Relaxed structures: amorphous La32Zr7Te61 oxide

A learned potential made each cell by melting and quenching, and DFT then relaxed it at 0 K.

A cell of the glass, with its volume free (La12O66Te22Zr2), relaxed in r2SCAN+rVV10:
102
Lattice="11.7585 0 0 0 11.7585 0 0 0 11.7585" pbc="T T T"
O 11.103 9.335 0.017
O 4.226 9.153 0.089
Te 0.734 5.273 0.436
O 10.805 6.086 0.444
O 2.996 3.726 0.501
O 8.704 8.305 0.516
Te 7.149 5.997 1.003
O 1.641 8.801 1.01
O 8.859 11.151 1.11
Te 5.116 0.021 1.182
Te 2.59 1.958 1.242
O 3.512 6.791 1.213
O 0.207 3.645 1.318
O 6.063 1.603 1.6
O 9.332 2.904 1.638
Te 3.428 8.597 1.685
Te 7.97 9.585 1.71
O 6.208 4.502 1.759
La 10.54 0.812 1.881
La 11.019 8.024 1.921
O 3.418 0.088 2.047
O 1.036 6.029 2.27
O 6.69 7.179 2.404
O 11.639 10.444 2.489
Te 10.295 4.163 2.596
O 3.533 2.663 2.711
O 5.692 10.689 2.864
O 9.177 9.193 3.085
La 3.216 5.223 3.156
La 6.802 2.872 3.533
O 8.812 0.962 3.618
O 11.189 2.778 3.636
O 0.841 0.79 3.667
O 8.909 3.952 4.013
O 4.42 7.103 4.072
Te 0.819 10.714 4.092
O 0 8.181 4.237
O 9.346 6.575 4.383
O 5.283 1.128 4.487
Zr 6.297 7.126 4.516
O 1.886 3.671 4.636
O 4.669 3.734 4.581
Te 3.68 2.139 4.818
Te 0.215 6.364 4.813
O 6.92 9.049 4.766
Te 5.946 10.795 4.759
O 6.943 5.191 4.901
O 2.056 6.49 5.159
Te 0.416 2.63 5.298
O 4.308 10.148 5.304
O 11.142 10.77 5.301
Te 8.844 0.612 5.441
Te 8.724 5.252 5.588
La 9.573 8.791 5.642
O 7.533 1.888 5.892
O 11.454 4.193 6.077
O 10.265 1.566 6.182
La 3.492 8.075 6.3
O 11.327 6.868 6.537
O 5.545 7.152 6.491
O 8.113 6.938 6.611
O 4.154 2.345 6.809
O 2.311 9.945 7.349
O 6.499 10.882 7.577
Te 2.728 11.756 7.579
O 9.829 9.7 7.694
Te 4.168 4.298 7.785
La 6.234 1.538 7.927
O 7.262 4.588 8.01
Zr 6.684 6.772 8.114
La 0.352 5.098 8.19
O 2.095 7.022 8.225
La 10.604 0.103 8.29
O 11.737 2.511 8.42
Te 0.714 8.417 8.366
O 2.484 4.203 8.571
O 4.609 8.696 8.64
O 4.252 11.682 8.669
O 1.449 0.319 8.91
O 8.658 1.84 8.923
O 4.906 5.871 8.871
O 7.151 8.586 9.008
O 4.966 3.215 9.108
Te 5.844 10.05 9.126
Te 8.633 4.496 9.324
O 11.321 7.215 9.289
O 11.609 10.089 9.526
O 8.342 6.356 9.592
La 9.435 8.685 9.934
O 8.766 11.163 9.937
Te 0.763 2.308 10.102
O 1.779 8.701 10.099
O 6.494 1.133 10.402
O 0.05 4.104 10.444
La 3.752 7.189 10.414
Te 8.371 1.097 10.671
O 11.191 1.159 10.845
O 7.672 3.865 10.782
Te 0.935 10.081 11.169
La 5.388 3.311 11.461
O 5.823 6.243 11.476
O 3.967 1.349 11.751

A cell of the glass, with its volume free (La10O63Te21Zr3), relaxed in r2SCAN+rVV10:
97
Lattice="11.6949 0 0 0 11.6949 0 0 0 11.6949" pbc="T T T"
O 9.076 0.659 0.238
O 10.92 2.985 0.18
La 1.943 6.525 0.219
O 0.27 0.421 0.454
O 4.216 5.232 0.508
Te 9.696 5.9 0.53
La 8.107 9.66 0.462
O 2.695 2.016 0.661
O 9.56 7.741 0.723
O 5.76 10.447 0.913
O 10.429 10.173 1.111
Te 10.535 1.484 1.171
Te 7.166 1.819 1.17
O 6.386 7.842 1.266
Te 4.926 8.964 1.649
O 8.619 2.908 1.659
O 5.748 3.001 1.766
O 1.541 4.884 2.134
O 1.21 7.726 2.06
Te 6.12 5.043 2.32
O 10.114 5.609 2.328
Te 10.466 9.344 2.732
O 7.208 1.011 2.929
Te 2.328 3.389 2.879
O 8.584 9.612 3.015
O 0.817 2.18 3.174
O 4.483 4.565 3.188
O 5.581 9.3 3.605
O 7.141 4.193 3.688
O 5.765 6.516 3.654
O 10.836 11.016 3.652
La 9.519 3.93 3.776
Te 1.018 6.964 3.752
La 5.463 2.345 4.189
O 2.857 7.097 4.189
Zr 0.231 0.848 4.624
O 2.531 4.198 4.633
O 0.821 8.697 4.574
La 8.465 11.385 4.638
Te 6.618 8.19 4.753
O 11.445 4.283 4.872
Zr 4.267 5.756 4.967
O 10.042 1.517 5.123
O 4.688 11.663 5.082
La 3.143 9.497 5.447
O 1.439 11.259 5.595
O 6.985 1.385 5.715
O 5.173 4.114 5.761
O 5.082 7.671 5.752
O 1.176 2.131 5.923
O 6.915 9.787 5.895
O 10.619 7.278 5.982
O 8.966 4.809 6.072
O 9.735 9.864 6.148
Te 0.944 4.005 6.299
Te 11.333 8.996 6.553
Te 5.669 0.233 6.678
O 4.493 1.706 7.015
O 3.537 5.623 7.013
O 2.187 8.031 7.064
La 9.016 2.495 7.163
Te 9.726 6.018 7.298
O 11.24 3.392 7.507
O 8.187 7.036 7.505
O 3.833 10.551 7.532
Zr 4.455 3.714 7.622
O 8.215 0.197 7.81
La 2.145 0.85 7.758
O 2.597 3.181 7.982
O 6.67 3.287 8.159
La 7.833 9.283 8.167
Te 2.573 6.718 8.334
O 0.956 5.812 8.387
O 10.636 8.6 8.474
O 0.911 10.609 8.849
O 5.204 7.998 8.88
O 9.091 4.293 9.026
O 9.937 1.581 9.244
O 6.058 10.652 9.277
Te 4.251 10.279 9.413
Te 7.255 4.487 9.516
O 4.684 4.646 9.483
O 3.71 0.415 9.727
Te 8.412 0.597 9.703
La 0.057 3.71 9.82
O 1.323 1.638 9.932
Te 11.652 9.45 9.944
O 8.986 10.5 9.969
O 1.323 8.199 10.218
O 7.348 8.262 10.403
Te 5.731 7.276 10.531
O 2.211 4.432 10.721
O 7.073 3.392 10.989
Te 3.936 3.761 11.069
Te 2.03 0.615 11.33
O 11.372 5.813 11.378
O 4.255 8.17 11.472

A cell of the glass, with its volume free (La12O66Te22Zr2), relaxed in r2SCAN+rVV10:
102
Lattice="11.8683 0 0 0 11.8683 0 0 0 11.8683" pbc="T T T"
O 3.68 9.19 0.014
O 0.417 8.68 0.077
La 5.314 1.874 0.224
La 2.107 7.164 0.273
La 1.575 10.789 0.708
Te 5.117 10.022 0.964
Te 10.619 1.793 1.1
La 7.695 5.504 1.131
O 5.635 7.01 1.09
O 7.123 11.769 1.172
La 10.156 8.784 1.329
O 3.96 3.595 1.448
Te 2.079 3.719 1.449
O 0.119 0.628 1.546
O 6.639 3.302 1.694
O 3.917 11.167 1.837
O 11.158 3.366 2.01
O 1.907 5.439 2.388
O 8.556 7.354 2.391
O 2.485 8.483 2.398
O 0.158 9.868 2.592
Te 4.812 6.657 2.723
O 9.344 10.78 2.853
Te 7.453 0.309 2.976
O 5.632 1.29 2.986
O 9.287 4.928 3.064
O 11.078 7.252 3.09
O 9.941 1.516 3.16
Te 5.739 3.351 3.339
O 6.193 5.433 3.251
O 5.408 8.105 3.794
Te 1.241 8.856 3.761
O 6.563 10.719 3.763
Te 9.516 6.61 3.938
Te 10.65 11.734 3.904
O 2.45 1.255 4.13
Zr 10.629 3.529 4.062
O 7.424 3.148 4.185
O 0.926 3.844 4.228
La 4.19 11.537 4.206
Te 1.764 5.54 4.46
O 2.072 10.361 4.529
O 3.488 4.968 4.642
O 11.678 1.828 4.972
O 10.784 5.319 5.09
O 9.546 11.71 5.448
Te 1.624 2.118 5.539
O 9.425 2.861 5.73
Te 4.635 7.885 5.841
O 4.468 9.767 5.941
O 6.587 0.557 6.108
La 7.335 10.128 6.074
Te 7.599 3.29 6.237
O 8.126 5.062 6.427
O 3.963 0.564 6.504
O 6.339 7.982 6.545
Te 10.994 8.865 6.614
O 1.577 5.447 6.726
O 1.489 8.431 6.691
O 1.1 0.807 6.877
O 9.175 9.238 6.99
La 2.239 10.693 7.143
La 10.499 1.18 7.287
O 11.866 3.312 7.286
La 10.209 5.243 7.455
O 11.617 10.418 7.519
Te 5.472 0.784 7.624
O 10.984 7.451 7.838
O 3.894 7.69 7.753
O 8.341 2.422 7.989
Te 1.491 4.135 8.068
O 6.089 10.951 8.281
Te 2.048 7.583 8.44
O 6.293 4.101 8.547
O 2.243 9.348 9.112
O 3.477 11.863 9.11
O 9.814 11.675 9.185
O 0.413 5.079 9.272
O 10.146 3.422 9.373
O 8.608 5.488 9.445
Te 5.224 5.057 9.735
Te 8.092 7.412 9.729
La 4.752 9.084 9.67
Zr 7.965 3.393 9.759
O 6.158 6.783 9.756
Te 10.982 10.33 9.923
Te 2.604 1.424 9.966
O 4.097 2.581 10.055
O 3.209 7.117 10.128
O 7.078 9.077 10.3
O 0.487 11.458 10.474
O 7.182 1.734 10.601
La 7.765 11.34 10.58
Te 10.828 4.283 10.912
O 6.284 4.358 11.124
O 5.369 11.097 11.285
O 11.679 2.641 11.429
O 8.728 7.237 11.491
O 9.853 10.464 11.503
O 9.086 3.824 11.67
O 2.82 0.932 11.755
O 1.895 4.702 11.753

A cell of the glass, with its volume free (La12O66Te21Zr3), relaxed in r2SCAN+rVV10:
102
Lattice="11.8229 0 0 0 11.8229 0 0 0 11.8229" pbc="T T T"
O 4.797 0.607 0.021
Te 6.309 5.107 0.022
O 10.137 6.134 0.063
O 6.556 6.926 0.304
Te 6.775 0.506 0.545
O 9.007 0.136 0.591
Te 2.005 5.3 0.657
O 0.53 4.069 0.819
O 9.54 8.857 0.932
O 7.701 4.491 1.295
Te 10.634 0.477 1.475
O 0.883 9.221 1.595
O 6.987 9.256 1.66
O 5.311 5.021 1.765
O 3.176 7.624 1.776
O 0.686 6.462 1.905
La 10.247 4.965 2.125
O 10.294 2.153 2.237
Te 3.7 11.185 2.447
O 8.33 6.884 2.61
La 5.514 7.468 2.579
Te 8.574 8.753 2.554
Te 1.603 7.953 2.736
O 4.995 0.763 2.985
Te 6.714 4.024 2.987
O 4.593 9.858 3.4
O 9.515 11.565 3.461
O 2.389 11.678 3.625
O 8.513 4.222 3.747
Te 6.572 0.076 3.987
O 11.401 4.095 4.132
O 6.201 5.453 4.129
O 10.525 7.049 4.135
O 7.412 1.667 4.439
Te 10.637 10.297 4.424
O 2.127 5.454 4.456
O 4.012 7.439 4.526
O 6.921 8.315 4.456
La 9.91 2.02 4.594
Te 1.224 3.65 4.971
O 11.587 11.764 5.044
La 8.171 6.462 5.157
Te 3.67 5.951 5.575
O 5.618 11.663 5.554
Te 11.556 6.869 5.712
O 3.208 2.402 5.833
La 1.986 0.199 5.923
La 5.243 9.226 5.862
O 9.504 9.995 5.866
O 0.174 2.143 6.064
O 0.364 8.661 6.054
O 9.625 4.002 6.35
O 3.116 9.983 6.444
O 0.855 4.423 6.71
O 2.542 6.916 6.76
O 5.505 6.931 6.751
O 10.013 7.062 6.784
O 9.296 1.602 7.011
Te 8.111 3.203 7.23
Te 4.239 2.463 7.422
O 7.526 5.307 7.375
Te 7.72 11.552 7.372
Zr 11.191 3.104 7.662
Zr 2.02 8.835 7.692
O 0.705 10.718 7.766
O 6.295 10.353 7.915
O 3.285 0.882 7.978
O 3.512 4.1 7.973
La 10.413 9.117 8.078
Te 6.179 6.23 8.378
O 7.022 1.101 8.486
O 8.95 10.995 8.706
O 9.106 3.373 8.83
O 7.158 7.712 8.8
O 0.617 7.838 8.768
La 2.018 5.62 8.88
O 3.481 7.842 8.905
O 11.444 1.712 9.11
O 0.178 4.19 9.256
O 2.611 10.231 9.452
Te 1.09 11.445 9.509
La 4.898 11.43 9.495
O 4.567 2.223 9.767
O 9.665 8.255 10.021
La 9.146 1.236 10.12
Te 9.716 5.247 10.267
O 11.624 10.35 10.287
O 7.83 5.248 10.445
Te 3.532 8.169 10.798
O 5.093 9.215 10.752
Zr 0.395 2.892 10.864
O 2.401 3.993 10.858
O 7.025 11.217 10.873
O 4.06 6.373 11.015
La 7.639 8.774 10.956
O 10.15 3.586 11.141
O 1.273 6.381 11.138
O 2.161 1.506 11.305
Te 3.799 2.435 11.441
O 7.231 2.068 11.505
La 11.452 8.217 11.471
O 11.247 1.234 11.636

A cell of the glass, with its volume free (La10O63Te21Zr3), relaxed in r2SCAN+rVV10:
97
Lattice="11.7491 0 0 0 11.7491 0 0 0 11.7491" pbc="T T T"
O 10.15 0.674 0.008
O 6.05 3.366 0.408
O 7.27 0.707 0.459
Te 8.784 1.844 0.55
O 3.211 3.69 0.737
O 2.964 8.481 0.813
O 1.27 11.183 0.778
O 9.708 7.362 0.93
O 5.614 10.061 0.911
Te 7.932 7.925 1.092
O 0.289 8.606 1.118
La 2.912 6.076 1.347
Te 4.727 3.115 1.675
Te 0.962 2.674 1.754
La 10.502 10.83 1.799
O 0.64 4.437 2.225
Te 1.941 9.281 2.229
O 8.463 9.43 2.182
O 5.052 4.903 2.466
O 11.336 1.7 2.637
La 6.659 11.238 2.704
O 8.835 0.601 2.816
Te 8.015 4.635 2.926
O 2.25 2.084 2.991
O 1.807 7.532 2.972
La 11.19 7.203 3.176
O 0.158 9.648 3.32
O 4.704 0.514 3.368
O 8.748 6.31 3.376
O 9.383 3.611 3.641
O 2.798 5.151 3.612
Zr 9.946 1.672 4.191
O 4.348 3.092 4.438
O 6.905 4.455 4.411
Zr 3.327 1.148 4.537
Te 4.5 4.94 4.479
O 6.227 9.904 4.608
O 0.046 5.639 4.842
O 10.52 11.549 4.901
O 1.671 11.631 4.892
Te 1.408 4.407 5.098
O 9.978 7.985 5.102
Te 8.151 7.618 5.199
O 4.1 8.3 5.512
Te 0.256 10.556 5.542
O 8.396 1.778 5.599
O 11.279 2.42 5.649
O 4.157 11.309 5.97
O 2.855 5.375 6.056
Te 5.186 9.726 6.134
O 0.935 7.786 6.185
O 8.398 6.17 6.339
O 2.957 1.987 6.523
La 7.616 3.867 6.679
O 7.942 8.861 6.731
Zr 2.677 7.526 6.896
Te 8.247 0.401 7.014
O 5.276 3.728 6.973
O 0.745 4.339 7.039
La 10.959 6.538 7.168
O 0.437 11.369 7.333
O 9.863 4.043 7.386
Te 11.268 2.837 7.48
Te 3.676 3.276 7.826
O 9.792 1.074 7.859
O 7.065 1.53 7.898
O 2.963 9.302 7.853
La 2.708 11.623 7.945
O 10.268 8.943 8.358
O 3.941 6.705 8.511
O 1.305 6.781 8.569
Te 8.422 8.795 8.62
O 8.323 10.726 8.829
O 4.159 1.764 8.889
O 7.499 4.452 9.092
O 9.332 6.604 9.069
La 10.862 11.274 9.483
O 4.777 4.298 9.622
O 11.489 4.713 9.584
Te 1.486 5.263 9.701
Te 5.361 6.101 9.651
O 5.414 8.956 9.92
O 1.225 0.724 9.955
La 6.294 2.44 9.976
O 0.826 9.396 10.149
Te 8.829 5.214 10.236
La 3.058 8.505 10.196
O 3.425 10.957 10.422
O 8.559 2.513 10.57
Te 6.241 10.277 10.928
Te 11.338 8.296 11.071
O 1.429 6.395 11.224
O 4.386 6.511 11.19
O 7.568 6.195 11.259
O 7.764 9.084 11.268
O 10.275 9.83 11.304
Te 2.388 0.437 11.403

A cell of the glass, with its volume free (La12O66Te22Zr2), relaxed in r2SCAN+rVV10:
102
Lattice="11.9845 0 0 0 11.9845 0 0 0 11.9845" pbc="T T T"
O 5.222 3.539 0.092
O 7.261 7.048 0.117
Te 3.427 4.133 0.213
O 9.554 5.266 0.179
O 10.019 9.891 0.28
O 1.187 10.011 0.554
O 10.684 0.971 0.727
O 2.655 2.486 0.699
La 9.493 7.67 0.998
La 6.576 1.679 1.072
Te 1.545 8.286 1.137
O 7.368 4.101 1.648
Zr 8.905 10.876 1.552
O 6.678 11.224 1.625
Te 9.218 4.35 1.808
O 11.863 7.636 1.766
O 4.072 11.764 1.869
O 8.423 9.216 2.339
O 4.828 8.99 2.378
O 8.652 1.141 2.535
Te 10.558 1.213 2.583
O 9.172 5.971 2.758
Te 5.309 10.719 2.809
La 2.796 1.472 2.866
O 10.501 11.358 2.942
O 1.983 6.165 3.021
O 1.806 9.141 3.018
Te 0.197 5.677 3.155
O 5.495 1.885 3.343
O 3.62 3.827 3.262
Te 5.381 4.305 3.714
O 1.486 11.801 3.896
La 3.436 7.754 4.101
O 0.551 4.097 4.196
Te 0.825 10.146 4.422
O 4.76 5.809 4.728
O 11.708 6.766 4.669
O 9.81 4.501 5.081
O 10.155 1.473 5.227
O 3.508 1.577 5.186
O 7.494 2.164 5.316
Te 8.56 0.456 5.384
Te 5.528 1.516 5.362
O 5.298 3.463 5.449
O 2.327 9.564 5.474
O 0.997 2.115 5.616
La 2.658 4.174 5.647
Te 9.044 6.157 5.635
O 4.969 8.601 5.786
Zr 11.193 3.255 5.876
O 2.274 6.533 5.896
Te 6.65 9.442 5.904
O 9.654 10.663 6.016
O 0.401 11.08 6.449
O 7.583 5.294 6.45
Te 0.527 6.79 6.587
Te 1.99 0.988 6.745
O 0.379 4.89 6.809
O 7.391 8.029 6.82
O 8.3 0.592 7.239
O 10.128 6.401 7.18
O 6.009 10.475 7.338
O 5.515 1.923 7.442
O 2.709 2.556 7.549
La 5.531 6.323 7.468
Te 10.77 11.107 7.468
O 10.352 3.267 7.603
O 3.951 4.616 7.646
La 3.466 9.87 7.628
La 7.965 3.119 7.696
O 0.557 1.289 8.098
O 10.967 9.257 8.063
O 3.661 7.683 8.211
Te 4.454 3.106 8.694
O 1.04 6.545 8.724
O 6.093 4.15 8.926
Te 9.139 8.629 8.942
O 3.248 0.025 9.022
La 10.896 4.992 9.238
O 9.179 10.531 9.243
La 6.957 11.572 9.319
O 8.749 4.692 9.373
O 1.901 9.238 9.358
O 7.933 1.697 9.673
O 6.005 6.8 9.785
Te 2.354 7.43 9.77
Te 1.076 1.748 9.912
O 4.809 10.111 9.974
O 11.716 2.994 10.251
O 10.119 7.852 10.317
O 7.393 9.176 10.286
O 3.041 4.273 10.39
O 0.32 0.163 10.495
La 11.765 9.897 10.726
Te 3.791 11.5 10.761
O 5.305 0.614 10.966
Te 9.39 1.371 10.958
La 7.268 4.804 11.02
Te 6.071 8.118 11.118
O 0.883 7.655 11.243
O 8.187 0.084 11.737
O 8.595 2.734 11.969
